Relaxed structures from a DFT study of these cases:
- the reaction O-H* + Si(nPr)Cl3 → O-Si(nPr)Cl2* + HCl (Si(nPr)Cl3 = trichloro(propyl)silane) on methylated amorphous SiO2 (a model of SiOCH), with 2.8 Si-CH3 and 1.4 OH per nm²
- trichloro(propyl)silane adsorbed on methylated amorphous SiO2 (a model of SiOCH), with 2.8 Si-CH3 and 1.4 OH per nm²

They can include metastable forms and reference structures, such as a clean host or a free molecule. Learned potentials proposed many of the starting structures, and made any amorphous part.

A slab (C7Cl3H27O56Si30), relaxed in r2SCAN+rVV10 with the first 34 atoms held:
123
Lattice="12.0481 0 0 -0.1842 12.0409 0 0 0 32.5" pbc="T T F"
H 6.495 8.504 6
H 1.397 2.37 6.221
H 5.891 4.253 6.189
H 11.44 11.547 6.236
O 0.269 11.59 6.618
O 0.771 2.226 6.933
O 8.161 3.645 7.092
H 10.634 4.226 7.212
Si 6.606 3.958 7.436
Si 6.571 8.685 7.449
Si 0.771 0.764 7.654
O 7.192 10.182 7.744
H 2.94 4.14 7.884
Si 9.444 3.98 8.027
O 5.941 2.668 8.148
O 7.549 7.546 8.092
O 5.076 8.57 8.086
O 2.237 0.405 8.21
O 6.488 5.182 8.481
O 9.145 0.083 8.704
O 11.695 0.874 8.784
O 9.067 5.368 8.81
O 3.884 10.753 8.875
O 9.703 2.679 8.951
Si 7.654 6.183 8.968
Si 7.948 10.878 9
Si 3.326 0.06 9.346
Si 10.2 1.178 9.301
Si 4.285 9.267 9.312
O 8.806 9.659 9.647
O 2.968 8.441 9.835
O 6.863 11.426 10.101
O 5.329 9.28 10.562
O 2.308 11.819 10.685
Si 3.011 4.295 9.33
O 3.003 5.889 9.472
O 4.472 1.164 9.662
Si 5.365 2.516 9.669
O 4.38 3.745 9.99
O 1.798 3.585 10.141
O 7.31 6.46 10.518
Si 2.847 7.024 10.58
O 6.533 2.632 10.809
O 10.325 1.086 10.903
Si 9.2 9.483 11.214
O 1.403 6.802 11.288
O 11.724 3.257 11.541
O 10.678 10.028 11.485
O 4.135 7.03 11.581
Si 1.294 3.311 11.658
O 9.021 7.969 11.719
Si 7.092 11.472 11.715
Si 10.463 2.332 11.928
O 9.039 3.159 11.867
Si 4.974 8.396 11.915
Si 7.577 2.416 12.034
Si 7.68 7.088 11.954
Si 2.001 0.292 12.131
O 7.937 0.852 12.051
O 8.173 10.353 12.098
O 1.962 1.927 12.217
O 0.312 11.828 12.338
O 6.412 7.961 12.516
O 1.684 4.576 12.624
Si 1.156 6.122 12.748
O 5.864 11.285 12.75
Si 11.436 10.597 12.792
O 3.99 9.248 12.868
O 8.01 5.966 13.042
O 0.277 9.347 13.293
O 2.735 11.612 13.255
O 10.753 1.816 13.418
O 11.7 6.123 13.357
O 7.069 2.76 13.536
H 9.217 3.894 13.738
O 1.936 7.163 13.739
Si 3.357 10.275 13.949
O 10.409 11.227 13.899
Si 1.141 8.469 14.35
Si 5.956 11.267 14.417
Si 10.313 0.693 14.496
H 4.259 2.835 14.543
O 9.17 4.274 14.625
Si 8.511 5.772 14.583
H 2.727 3.682 14.727
H 7.018 9.126 14.732
H 8.258 10.372 14.723
O 8.757 0.987 14.806
O 6.204 0.75 14.94
Si 7.379 1.869 14.908
Si 11.314 6.468 14.944
O 2.276 9.488 14.872
O 4.517 10.737 14.948
O 9.725 6.799 14.968
C 7.253 10.14 15.062
C 3.667 3.446 15.229
H 4.198 4.386 15.394
H 6.232 5.509 15.436
O 0.073 7.843 15.39
H 3.099 0.784 15.597
H 11.474 4.142 15.741
C 7.119 6.065 15.742
H 6.868 7.127 15.74
O 11.205 0.926 15.821
H 1.606 1.68 15.888
H 0.911 5.066 16.058
C 11.866 5.11 16.054
H 7.23 10.159 16.154
H 11.552 0.17 16.306
C 2.588 1.437 16.312
C 3.411 2.711 16.538
C 7.283 2.78 16.495
H 6.444 3.473 16.513
H 8.198 3.323 16.717
H 7.372 5.788 16.766
H 4.362 2.451 17.012
H 11.546 5.296 17.082
H 2.883 3.367 17.236
H 7.116 2.037 17.279
Cl 0.855 10.914 17.525
Si 2.317 0.461 17.849
Cl 3.886 11.736 18.554
Cl 1.478 1.609 19.313

A slab (C7Cl3H27O56Si30), relaxed in r2SCAN+rVV10 with the first 34 atoms held:
123
Lattice="12.0481 0 0 -0.1842 12.0409 0 0 0 32.5" pbc="T T F"
H 6.495 8.504 6
H 1.397 2.37 6.221
H 5.891 4.253 6.189
H 11.44 11.547 6.236
O 0.269 11.59 6.618
O 0.771 2.226 6.933
O 8.161 3.645 7.092
H 10.634 4.226 7.212
Si 6.606 3.958 7.436
Si 6.571 8.685 7.449
Si 0.771 0.764 7.654
O 7.192 10.182 7.744
H 2.94 4.14 7.884
Si 9.444 3.98 8.027
O 5.941 2.668 8.148
O 7.549 7.546 8.092
O 5.076 8.57 8.086
O 2.237 0.405 8.21
O 6.488 5.182 8.481
O 9.145 0.083 8.704
O 11.695 0.874 8.784
O 9.067 5.368 8.81
O 3.884 10.753 8.875
O 9.703 2.679 8.951
Si 7.654 6.183 8.968
Si 7.948 10.878 9
Si 3.326 0.06 9.346
Si 10.2 1.178 9.301
Si 4.285 9.267 9.312
O 8.806 9.659 9.647
O 2.968 8.441 9.835
O 6.863 11.426 10.101
O 5.329 9.28 10.562
O 2.308 11.819 10.685
Si 3.012 4.295 9.329
O 3.003 5.889 9.472
O 4.472 1.164 9.663
Si 5.365 2.516 9.67
O 4.381 3.745 9.99
O 1.798 3.583 10.138
O 7.311 6.458 10.518
Si 2.846 7.024 10.58
O 6.532 2.63 10.811
O 10.324 1.085 10.903
Si 9.199 9.483 11.214
O 1.4 6.804 11.285
O 11.721 3.258 11.534
O 10.677 10.029 11.485
O 4.133 7.031 11.582
Si 1.291 3.311 11.654
O 9.02 7.968 11.719
Si 7.091 11.471 11.715
Si 10.462 2.332 11.926
O 9.038 3.158 11.867
Si 4.973 8.396 11.916
Si 7.577 2.414 12.036
Si 7.68 7.087 11.954
Si 2 0.293 12.13
O 7.938 0.85 12.052
O 8.17 10.351 12.098
O 1.959 1.928 12.215
O 0.311 11.828 12.336
O 6.411 7.958 12.515
O 1.679 4.578 12.619
Si 1.151 6.124 12.743
O 5.863 11.287 12.75
Si 11.435 10.598 12.791
O 3.992 9.25 12.868
O 8.013 5.966 13.043
O 0.276 9.348 13.292
O 2.733 11.613 13.256
O 10.757 1.819 13.416
O 11.695 6.127 13.353
O 7.07 2.756 13.538
H 9.215 3.891 13.741
O 1.934 7.163 13.735
O 10.41 11.229 13.898
Si 3.356 10.277 13.951
Si 1.14 8.469 14.348
Si 5.957 11.264 14.416
Si 10.319 0.697 14.496
H 4.365 2.858 14.563
H 2.802 3.665 14.601
O 9.166 4.271 14.628
Si 8.511 5.77 14.585
H 7.042 9.127 14.684
H 8.262 10.391 14.749
O 8.765 0.994 14.81
O 6.213 0.745 14.945
Si 7.385 1.869 14.912
Si 11.317 6.466 14.942
O 2.275 9.487 14.871
O 4.517 10.738 14.95
O 9.727 6.794 14.972
C 7.252 10.132 15.054
C 3.711 3.484 15.175
H 4.203 4.449 15.325
H 6.232 5.507 15.435
O 0.072 7.843 15.388
H 3.237 0.809 15.679
H 11.472 4.14 15.745
C 7.116 6.069 15.74
H 6.86 7.13 15.726
O 11.219 0.93 15.815
H 1.694 1.665 15.751
H 0.923 5.05 16.016
C 11.879 5.105 16.044
H 7.201 10.115 16.145
H 11.558 0.173 16.305
C 2.635 1.492 16.288
C 3.388 2.81 16.5
C 7.281 2.781 16.498
H 6.449 3.484 16.506
H 8.199 3.314 16.73
H 7.365 5.802 16.767
H 4.309 2.617 17.059
H 2.784 3.48 17.12
H 11.591 5.297 17.08
H 7.096 2.041 17.28
Cl 0.914 10.974 17.527
Si 2.231 0.624 17.859
Cl 3.927 0.034 18.827
Cl 1.155 1.828 19.107

A slab (C7Cl3H27O56Si30), relaxed in r2SCAN+rVV10 with the first 34 atoms held:
123
Lattice="12.0481 0 0 -0.1842 12.0409 0 0 0 32.5" pbc="T T F"
H 6.495 8.504 6
H 1.397 2.37 6.221
H 5.891 4.253 6.189
H 11.44 11.547 6.236
O 0.269 11.59 6.618
O 0.771 2.226 6.933
O 8.161 3.645 7.092
H 10.634 4.226 7.212
Si 6.606 3.958 7.436
Si 6.571 8.685 7.449
Si 0.771 0.764 7.654
O 7.192 10.182 7.744
H 2.94 4.14 7.884
Si 9.444 3.98 8.027
O 5.941 2.668 8.148
O 7.549 7.546 8.092
O 5.076 8.57 8.086
O 2.237 0.405 8.21
O 6.488 5.182 8.481
O 9.145 0.083 8.704
O 11.695 0.874 8.784
O 9.067 5.368 8.81
O 3.884 10.753 8.875
O 9.703 2.679 8.951
Si 7.654 6.183 8.968
Si 7.948 10.878 9
Si 3.326 0.06 9.346
Si 10.2 1.178 9.301
Si 4.285 9.267 9.312
O 8.806 9.659 9.647
O 2.968 8.441 9.835
O 6.863 11.426 10.101
O 5.329 9.28 10.562
O 2.308 11.819 10.685
Si 3.014 4.296 9.33
O 3.01 5.89 9.473
O 4.473 1.163 9.661
Si 5.366 2.514 9.67
O 4.381 3.743 9.991
O 1.797 3.591 10.141
O 7.309 6.46 10.518
Si 2.847 7.025 10.581
O 6.532 2.621 10.812
O 10.32 1.084 10.903
Si 9.203 9.479 11.212
O 1.401 6.802 11.283
O 11.719 3.257 11.535
O 10.682 10.025 11.475
O 4.132 7.033 11.585
Si 1.29 3.314 11.656
O 9.021 7.966 11.719
Si 7.094 11.467 11.715
Si 10.459 2.332 11.925
O 9.034 3.157 11.866
Si 4.971 8.399 11.918
Si 7.575 2.411 12.039
Si 7.678 7.087 11.954
Si 2.003 0.295 12.132
O 7.935 0.846 12.071
O 8.175 10.349 12.095
O 1.96 1.931 12.214
O 0.313 11.833 12.334
O 6.41 7.96 12.516
O 1.672 4.581 12.625
Si 1.147 6.13 12.744
O 5.863 11.273 12.745
Si 11.43 10.605 12.783
O 3.987 9.252 12.87
O 8.009 5.961 13.039
O 11.687 6.134 13.347
O 0.265 9.358 13.297
O 2.737 11.619 13.259
O 10.747 1.821 13.417
O 7.069 2.759 13.541
O 1.923 7.172 13.736
H 9.214 3.884 13.756
O 10.383 11.244 13.862
Si 3.353 10.28 13.954
Si 1.131 8.479 14.352
Si 5.964 11.251 14.41
Si 10.313 0.691 14.496
H 2.746 3.435 14.571
O 9.156 4.269 14.641
Si 8.5 5.769 14.584
H 7.05 9.118 14.708
H 8.273 10.379 14.724
H 4.363 2.768 14.752
O 6.224 0.733 14.934
O 8.78 1.034 14.869
Si 7.372 1.877 14.918
Si 11.306 6.475 14.934
O 2.27 9.493 14.874
O 4.524 10.73 14.949
O 9.715 6.795 14.97
C 7.267 10.13 15.052
C 3.603 3.38 15.243
H 3.997 4.394 15.356
H 6.223 5.481 15.428
O 0.063 7.844 15.388
H 1.822 1.35 15.695
H 11.48 4.143 15.687
C 7.096 6.061 15.729
H 6.824 7.118 15.701
O 11.272 0.75 15.792
H 0.914 5.064 16.018
C 11.869 5.104 16.025
H 3.409 0.685 16.068
H 7.237 10.137 16.144
C 2.634 1.368 16.432
H 11.112 1.375 16.505
C 7.208 2.79 16.499
H 6.321 3.424 16.502
C 3.199 2.786 16.585
H 8.077 3.399 16.729
H 7.344 5.812 16.761
H 2.454 3.432 17.061
H 11.555 5.265 17.058
H 7.079 2.044 17.286
H 4.057 2.759 17.263
Cl 1.089 10.812 17.801
Si 1.946 0.678 17.995
Cl 0.375 1.855 18.641
Cl 3.349 0.718 19.482

A slab (C7Cl3H27O56Si30), relaxed in r2SCAN+rVV10 with the first 34 atoms held:
123
Lattice="12.0481 0 0 -0.1842 12.0409 0 0 0 32.5" pbc="T T F"
H 6.495 8.504 6
H 1.397 2.37 6.221
H 5.891 4.253 6.189
H 11.44 11.547 6.236
O 0.269 11.59 6.618
O 0.771 2.226 6.933
O 8.161 3.645 7.092
H 10.634 4.226 7.212
Si 6.606 3.958 7.436
Si 6.571 8.685 7.449
Si 0.771 0.764 7.654
O 7.192 10.182 7.744
H 2.94 4.14 7.884
Si 9.444 3.98 8.027
O 5.941 2.668 8.148
O 7.549 7.546 8.092
O 5.076 8.57 8.086
O 2.237 0.405 8.21
O 6.488 5.182 8.481
O 9.145 0.083 8.704
O 11.695 0.874 8.784
O 9.067 5.368 8.81
O 3.884 10.753 8.875
O 9.703 2.679 8.951
Si 7.654 6.183 8.968
Si 7.948 10.878 9
Si 3.326 0.06 9.346
Si 10.2 1.178 9.301
Si 4.285 9.267 9.312
O 8.806 9.659 9.647
O 2.968 8.441 9.835
O 6.863 11.426 10.101
O 5.329 9.28 10.562
O 2.308 11.819 10.685
Si 3.015 4.3 9.331
O 3.016 5.895 9.466
O 4.474 1.163 9.661
Si 5.366 2.514 9.67
O 4.382 3.743 9.991
O 1.798 3.607 10.15
O 7.305 6.465 10.515
Si 2.85 7.023 10.58
O 6.534 2.623 10.813
O 10.322 1.087 10.904
Si 9.202 9.48 11.212
O 1.409 6.792 11.288
O 11.724 3.259 11.542
O 10.681 10.029 11.472
O 4.136 7.031 11.583
Si 1.296 3.319 11.665
O 9.02 7.967 11.72
Si 7.093 11.466 11.715
Si 10.464 2.333 11.928
O 9.037 3.155 11.871
Si 4.971 8.399 11.916
Si 7.576 2.41 12.04
Si 7.675 7.09 11.951
Si 2.004 0.299 12.13
O 7.934 0.844 12.069
O 8.176 10.35 12.096
O 1.971 1.933 12.204
O 0.31 11.845 12.328
O 6.41 7.964 12.517
O 1.678 4.576 12.647
O 5.863 11.269 12.744
Si 1.152 6.124 12.752
Si 11.436 10.611 12.775
O 3.979 9.249 12.864
O 7.999 5.955 13.029
O 11.687 6.139 13.345
O 0.289 9.367 13.271
O 2.733 11.617 13.258
O 10.755 1.82 13.42
O 7.073 2.756 13.544
H 9.213 3.888 13.749
O 1.924 7.171 13.744
Si 3.353 10.28 13.948
O 10.395 11.236 13.869
Si 1.133 8.485 14.339
Si 5.967 11.244 14.409
Si 10.322 0.687 14.494
O 9.17 4.282 14.63
Si 8.492 5.772 14.572
H 7.069 9.111 14.686
H 8.277 10.386 14.737
O 6.233 0.721 14.936
O 8.787 1.03 14.86
Si 7.377 1.868 14.918
Si 11.287 6.5 14.923
O 9.695 6.818 14.947
O 2.269 9.496 14.876
O 4.527 10.718 14.946
C 7.27 10.121 15.047
H 6.231 5.424 15.437
O 0.044 7.875 15.368
Cl 2.745 2.552 15.51
H 11.426 4.194 15.742
C 7.083 6.045 15.716
H 6.769 7.09 15.655
O 11.273 0.733 15.802
H 0.874 5.089 16.053
C 11.832 5.156 16.05
H 7.227 10.112 16.139
H 11.268 1.505 16.375
H 1.275 11.731 16.423
C 7.217 2.777 16.501
H 6.277 3.328 16.549
H 8.043 3.455 16.693
H 7.341 5.838 16.755
H 2.989 11.494 16.753
H 11.515 5.356 17.076
C 2.058 11.89 17.173
Si 2.454 1.667 17.326
H 7.188 2.023 17.291
H 0.649 9.512 17.556
H 2.363 9.208 17.818
Cl 0.782 2.518 18.181
C 1.476 9.677 18.248
Cl 4.032 2.146 18.535
C 1.703 11.167 18.477
H 0.801 11.612 18.908
H 1.24 9.168 19.184
H 2.503 11.315 19.208

A slab (C7Cl3H27O56Si30), relaxed in r2SCAN+rVV10 with the first 34 atoms held:
123
Lattice="12.0481 0 0 -0.1842 12.0409 0 0 0 32.5" pbc="T T F"
H 6.495 8.504 6
H 1.397 2.37 6.221
H 5.891 4.253 6.189
H 11.44 11.547 6.236
O 0.269 11.59 6.618
O 0.771 2.226 6.933
O 8.161 3.645 7.092
H 10.634 4.226 7.212
Si 6.606 3.958 7.436
Si 6.571 8.685 7.449
Si 0.771 0.764 7.654
O 7.192 10.182 7.744
H 2.94 4.14 7.884
Si 9.444 3.98 8.027
O 5.941 2.668 8.148
O 7.549 7.546 8.092
O 5.076 8.57 8.086
O 2.237 0.405 8.21
O 6.488 5.182 8.481
O 9.145 0.083 8.704
O 11.695 0.874 8.784
O 9.067 5.368 8.81
O 3.884 10.753 8.875
O 9.703 2.679 8.951
Si 7.654 6.183 8.968
Si 7.948 10.878 9
Si 3.326 0.06 9.346
Si 10.2 1.178 9.301
Si 4.285 9.267 9.312
O 8.806 9.659 9.647
O 2.968 8.441 9.835
O 6.863 11.426 10.101
O 5.329 9.28 10.562
O 2.308 11.819 10.685
Si 3.016 4.3 9.33
O 3.018 5.894 9.471
O 4.475 1.162 9.661
Si 5.367 2.513 9.671
O 4.381 3.742 9.992
O 1.795 3.607 10.144
O 7.304 6.463 10.516
Si 2.85 7.025 10.582
O 6.535 2.623 10.815
O 10.325 1.087 10.904
Si 9.202 9.477 11.211
O 1.408 6.796 11.292
O 11.723 3.262 11.543
O 10.683 10.02 11.469
O 4.133 7.036 11.588
Si 1.294 3.321 11.66
O 9.019 7.964 11.72
Si 7.096 11.468 11.714
Si 10.467 2.331 11.931
O 9.041 3.155 11.874
Si 4.971 8.403 11.919
Si 7.581 2.41 12.041
Si 7.673 7.088 11.952
Si 1.999 0.297 12.128
O 7.942 0.845 12.064
O 8.174 10.347 12.095
O 1.964 1.932 12.197
O 0.307 11.839 12.325
O 6.41 7.965 12.517
O 1.681 4.577 12.64
O 5.866 11.281 12.747
Si 1.155 6.125 12.755
Si 11.435 10.603 12.772
O 3.988 9.256 12.874
O 7.994 5.957 13.034
O 0.29 9.361 13.27
O 2.729 11.618 13.254
O 10.763 1.815 13.422
O 11.693 6.136 13.355
O 7.08 2.75 13.547
H 9.223 3.895 13.748
O 1.928 7.173 13.745
O 10.385 11.224 13.857
Si 3.352 10.288 13.952
Si 1.135 8.485 14.342
Si 5.965 11.253 14.411
Si 10.334 0.674 14.493
O 9.173 4.284 14.631
Si 8.495 5.775 14.575
H 7.035 9.107 14.707
H 8.266 10.362 14.723
O 8.796 1.015 14.855
Si 7.395 1.865 14.919
Si 11.29 6.501 14.93
O 9.698 6.822 14.946
O 2.27 9.5 14.878
O 4.52 10.742 14.949
O 6.239 0.727 14.954
C 7.258 10.118 15.05
Cl 2.328 2.402 15.311
H 6.224 5.461 15.442
O 0.049 7.874 15.374
H 11.485 4.185 15.709
C 7.097 6.047 15.734
H 6.815 7.102 15.713
O 11.288 0.696 15.795
H 0.867 5.143 16.134
C 11.824 5.157 16.064
H 7.231 10.125 16.143
H 11.394 1.495 16.317
C 7.254 2.775 16.504
H 6.347 3.377 16.542
H 2.045 11.459 16.622
H 8.112 3.41 16.707
H 7.359 5.796 16.762
H 11.434 5.315 17.071
H 4.366 0.643 17.169
H 7.18 2.022 17.293
Si 2.645 2.31 17.319
H 3.998 10.105 17.417
C 2.396 11.54 17.655
C 3.474 0.738 17.801
Cl 3.742 3.952 17.858
H 2.472 9.395 17.941
C 3.124 10.263 18.05
Cl 0.819 2.479 18.258
H 1.501 11.661 18.271
H 3.823 0.845 18.835
H 3.456 10.31 19.09

A slab (C7Cl3H27O56Si30), relaxed in r2SCAN+rVV10 with the first 34 atoms held:
123
Lattice="12.0481 0 0 -0.1842 12.0409 0 0 0 32.5" pbc="T T F"
H 6.495 8.504 6
H 1.397 2.37 6.221
H 5.891 4.253 6.189
H 11.44 11.547 6.236
O 0.269 11.59 6.618
O 0.771 2.226 6.933
O 8.161 3.645 7.092
H 10.634 4.226 7.212
Si 6.606 3.958 7.436
Si 6.571 8.685 7.449
Si 0.771 0.764 7.654
O 7.192 10.182 7.744
H 2.94 4.14 7.884
Si 9.444 3.98 8.027
O 5.941 2.668 8.148
O 7.549 7.546 8.092
O 5.076 8.57 8.086
O 2.237 0.405 8.21
O 6.488 5.182 8.481
O 9.145 0.083 8.704
O 11.695 0.874 8.784
O 9.067 5.368 8.81
O 3.884 10.753 8.875
O 9.703 2.679 8.951
Si 7.654 6.183 8.968
Si 7.948 10.878 9
Si 3.326 0.06 9.346
Si 10.2 1.178 9.301
Si 4.285 9.267 9.312
O 8.806 9.659 9.647
O 2.968 8.441 9.835
O 6.863 11.426 10.101
O 5.329 9.28 10.562
O 2.308 11.819 10.685
Si 3.011 4.295 9.33
O 3.002 5.89 9.472
O 4.472 1.164 9.663
Si 5.365 2.516 9.67
O 4.38 3.746 9.99
O 1.798 3.587 10.144
O 7.31 6.46 10.518
Si 2.847 7.024 10.581
O 6.533 2.634 10.81
O 10.327 1.087 10.903
Si 9.2 9.482 11.214
O 1.405 6.801 11.292
O 11.725 3.259 11.545
O 10.679 10.027 11.484
O 4.136 7.03 11.58
Si 1.296 3.312 11.662
O 9.02 7.969 11.72
Si 7.093 11.472 11.715
Si 10.464 2.332 11.93
O 9.04 3.159 11.87
Si 4.974 8.396 11.915
O 7.937 0.853 12.049
Si 7.577 2.417 12.035
Si 7.679 7.089 11.954
Si 2 0.292 12.13
O 8.175 10.354 12.098
O 1.962 1.926 12.216
O 0.313 11.827 12.338
O 6.412 7.962 12.516
O 1.688 4.576 12.629
Si 1.159 6.122 12.752
Si 11.437 10.595 12.791
O 5.865 11.285 12.75
O 3.988 9.246 12.867
O 8.007 5.967 13.043
O 0.279 9.345 13.291
O 2.737 11.612 13.253
O 10.755 1.813 13.418
O 11.703 6.122 13.362
O 7.069 2.759 13.536
H 9.215 3.897 13.733
O 1.938 7.165 13.743
Si 3.358 10.274 13.949
O 10.411 11.223 13.899
H 4.071 2.616 14.37
Si 1.141 8.471 14.353
Si 5.957 11.266 14.417
Si 10.312 0.689 14.494
O 9.172 4.276 14.621
Si 8.511 5.772 14.583
H 7.014 9.123 14.735
H 8.258 10.367 14.721
O 8.755 0.981 14.798
H 2.716 3.654 14.804
O 6.205 0.748 14.942
Si 7.381 1.866 14.907
Si 11.314 6.47 14.947
O 2.274 9.493 14.874
O 4.518 10.735 14.947
O 9.725 6.802 14.966
C 7.253 10.137 15.062
C 3.677 3.27 15.151
H 4.356 4.12 15.253
H 6.232 5.514 15.446
O 0.072 7.846 15.391
H 2.853 0.679 15.535
C 7.124 6.064 15.748
O 11.197 0.923 15.824
H 11.454 4.15 15.763
H 6.878 7.127 15.753
H 1.533 1.731 16.03
H 0.903 5.059 16.063
C 11.859 5.116 16.065
H 7.231 10.159 16.155
H 11.533 0.166 16.317
C 2.522 1.361 16.325
C 3.52 2.516 16.465
C 7.303 2.773 16.498
H 6.468 3.47 16.534
H 8.224 3.31 16.709
H 4.487 2.119 16.783
H 7.382 5.781 16.769
H 11.547 5.316 17.092
H 7.145 2.027 17.281
H 3.184 3.2 17.251
Cl 0.763 10.884 17.578
Si 2.31 0.369 17.86
Cl 3.878 11.554 18.45
Cl 1.61 1.525 19.389

A slab (C4H20O56Si29), relaxed in r2SCAN+rVV10 with the first 34 atoms held:
109
Lattice="12.0481 0 0 -0.1842 12.0409 0 0 0 32.5" pbc="T T F"
H 6.495 8.504 6
H 1.397 2.37 6.221
H 5.891 4.253 6.189
H 11.44 11.547 6.236
O 0.269 11.59 6.618
O 0.771 2.226 6.933
O 8.161 3.645 7.092
H 10.634 4.226 7.212
Si 6.606 3.958 7.436
Si 6.571 8.685 7.449
Si 0.771 0.764 7.654
O 7.192 10.182 7.744
H 2.94 4.14 7.884
Si 9.444 3.98 8.027
O 5.941 2.668 8.148
O 7.549 7.546 8.092
O 5.076 8.57 8.086
O 2.237 0.405 8.21
O 6.488 5.182 8.481
O 9.145 0.083 8.704
O 11.695 0.874 8.784
O 9.067 5.368 8.81
O 3.884 10.753 8.875
O 9.703 2.679 8.951
Si 7.654 6.183 8.968
Si 7.948 10.878 9
Si 3.326 0.06 9.346
Si 10.2 1.178 9.301
Si 4.285 9.267 9.312
O 8.806 9.659 9.647
O 2.968 8.441 9.835
O 6.863 11.426 10.101
O 5.329 9.28 10.562
O 2.308 11.819 10.685
Si 3.016 4.298 9.331
O 3.014 5.893 9.467
O 4.473 1.163 9.661
Si 5.366 2.514 9.669
O 4.384 3.744 9.991
O 1.802 3.6 10.151
O 7.307 6.463 10.516
Si 2.85 7.023 10.579
O 6.536 2.622 10.807
O 10.322 1.087 10.904
Si 9.203 9.481 11.212
O 1.408 6.792 11.287
O 11.726 3.26 11.54
O 10.681 10.029 11.478
O 4.135 7.032 11.583
Si 1.298 3.315 11.667
O 9.02 7.968 11.72
Si 7.092 11.466 11.714
Si 10.465 2.335 11.926
O 9.037 3.156 11.869
Si 4.968 8.401 11.918
Si 7.576 2.412 12.036
Si 7.675 7.09 11.951
Si 2.006 0.293 12.134
O 7.931 0.846 12.072
O 8.177 10.352 12.096
O 1.966 1.929 12.214
O 0.315 11.832 12.336
O 6.409 7.962 12.517
O 1.68 4.576 12.645
Si 1.153 6.124 12.75
O 5.861 11.261 12.74
Si 11.432 10.607 12.786
O 3.976 9.246 12.869
O 8.007 5.96 13.032
O 11.691 6.13 13.35
O 0.263 9.355 13.297
O 2.739 11.615 13.259
O 10.755 1.823 13.418
O 7.065 2.765 13.535
O 1.924 7.173 13.74
H 9.21 3.881 13.759
O 10.39 11.244 13.874
Si 3.353 10.279 13.958
Si 1.131 8.48 14.352
Si 5.965 11.24 14.405
Si 10.315 0.694 14.494
O 9.157 4.275 14.64
Si 8.496 5.772 14.575
H 7.096 9.12 14.662
H 8.284 10.409 14.756
O 6.229 0.722 14.921
O 8.782 1.046 14.859
Si 7.365 1.873 14.906
Si 11.299 6.482 14.93
O 2.264 9.498 14.88
O 4.533 10.709 14.948
O 9.708 6.802 14.963
C 7.277 10.126 15.045
H 6.235 5.434 15.442
O 0.06 7.847 15.388
H 6.773 7.104 15.634
H 11.431 4.161 15.696
C 7.086 6.06 15.714
O 11.254 0.757 15.81
H 0.881 5.051 16.041
C 11.838 5.113 16.037
H 7.215 10.095 16.135
H 11.166 1.516 16.388
C 7.18 2.777 16.49
H 6.216 3.285 16.539
H 7.972 3.495 16.679
H 7.342 5.872 16.756
H 11.513 5.291 17.064
H 7.189 2.024 17.282

A slab (C7Cl2H26O56Si30), relaxed in r2SCAN+rVV10 with the first 34 atoms held:
121
Lattice="12.0481 0 0 -0.1842 12.0409 0 0 0 32.5" pbc="T T F"
H 6.495 8.504 6
H 1.397 2.37 6.221
H 5.891 4.253 6.189
H 11.44 11.547 6.236
O 0.269 11.59 6.618
O 0.771 2.226 6.933
O 8.161 3.645 7.092
H 10.634 4.226 7.212
Si 6.606 3.958 7.436
Si 6.571 8.685 7.449
Si 0.771 0.764 7.654
O 7.192 10.182 7.744
H 2.94 4.14 7.884
Si 9.444 3.98 8.027
O 5.941 2.668 8.148
O 7.549 7.546 8.092
O 5.076 8.57 8.086
O 2.237 0.405 8.21
O 6.488 5.182 8.481
O 9.145 0.083 8.704
O 11.695 0.874 8.784
O 9.067 5.368 8.81
O 3.884 10.753 8.875
O 9.703 2.679 8.951
Si 7.654 6.183 8.968
Si 7.948 10.878 9
Si 3.326 0.06 9.346
Si 10.2 1.178 9.301
Si 4.285 9.267 9.312
O 8.806 9.659 9.647
O 2.968 8.441 9.835
O 6.863 11.426 10.101
O 5.329 9.28 10.562
O 2.308 11.819 10.685
Si 3.016 4.298 9.33
O 3.01 5.893 9.466
O 4.472 1.164 9.661
Si 5.366 2.514 9.669
O 4.385 3.747 9.99
O 1.804 3.596 10.148
O 7.308 6.46 10.517
Si 2.847 7.023 10.579
O 6.536 2.621 10.806
O 10.325 1.091 10.904
Si 9.199 9.481 11.214
O 1.403 6.792 11.285
O 11.726 3.266 11.535
O 10.674 10.033 11.489
O 4.134 7.029 11.58
Si 1.299 3.317 11.664
O 9.019 7.967 11.718
Si 7.09 11.468 11.715
Si 10.464 2.343 11.92
O 9.035 3.158 11.866
Si 4.969 8.397 11.915
Si 7.575 2.411 12.035
Si 7.676 7.088 11.953
Si 2.002 0.294 12.132
O 7.936 0.846 12.068
O 8.171 10.349 12.098
O 1.963 1.928 12.212
O 0.309 11.836 12.335
O 6.408 7.96 12.515
O 1.685 4.576 12.64
Si 1.152 6.122 12.749
O 5.858 11.269 12.739
Si 11.425 10.615 12.794
O 3.975 9.247 12.86
O 8.006 5.963 13.039
O 0.259 9.367 13.312
O 2.728 11.612 13.262
O 10.758 1.835 13.414
O 11.694 6.125 13.356
O 7.061 2.762 13.532
O 1.925 7.175 13.732
H 9.207 3.89 13.756
O 10.391 11.263 13.886
Si 3.353 10.274 13.951
Si 1.129 8.476 14.352
Si 5.962 11.245 14.406
Si 10.299 0.721 14.486
O 9.148 4.273 14.641
Si 8.497 5.774 14.584
H 7.078 9.121 14.658
H 8.278 10.402 14.764
O 6.218 0.726 14.923
O 8.767 1.044 14.855
Si 7.353 1.881 14.912
Si 11.303 6.472 14.942
O 2.272 9.486 14.877
O 4.527 10.711 14.943
O 9.714 6.801 14.962
C 7.265 10.124 15.044
H 6.223 5.485 15.443
O 0.065 7.843 15.391
C 7.095 6.074 15.73
H 6.816 7.129 15.684
O 11.227 0.904 15.801
H 11.417 4.155 15.758
H 0.885 5.036 16.039
C 11.842 5.112 16.055
H 7.2 10.094 16.134
H 1.537 11.661 16.277
C 7.151 2.796 16.485
H 6.2 3.331 16.498
H 7.96 3.488 16.693
H 7.347 5.845 16.765
H 11.543 5.315 17.086
H 7.121 2.05 17.283
C 1.451 11.4 17.336
Si 11.196 0.681 17.404
H 3.371 10.398 17.401
H 0.892 10.459 17.372
H 3.621 0.061 17.846
Cl 9.852 11.07 17.785
C 2.839 11.191 17.926
H 1.371 1.418 17.979
C 0.85 0.457 18.062
Cl 10.288 2.291 18.291
H 2.775 10.923 18.984
H 0.776 0.24 19.133
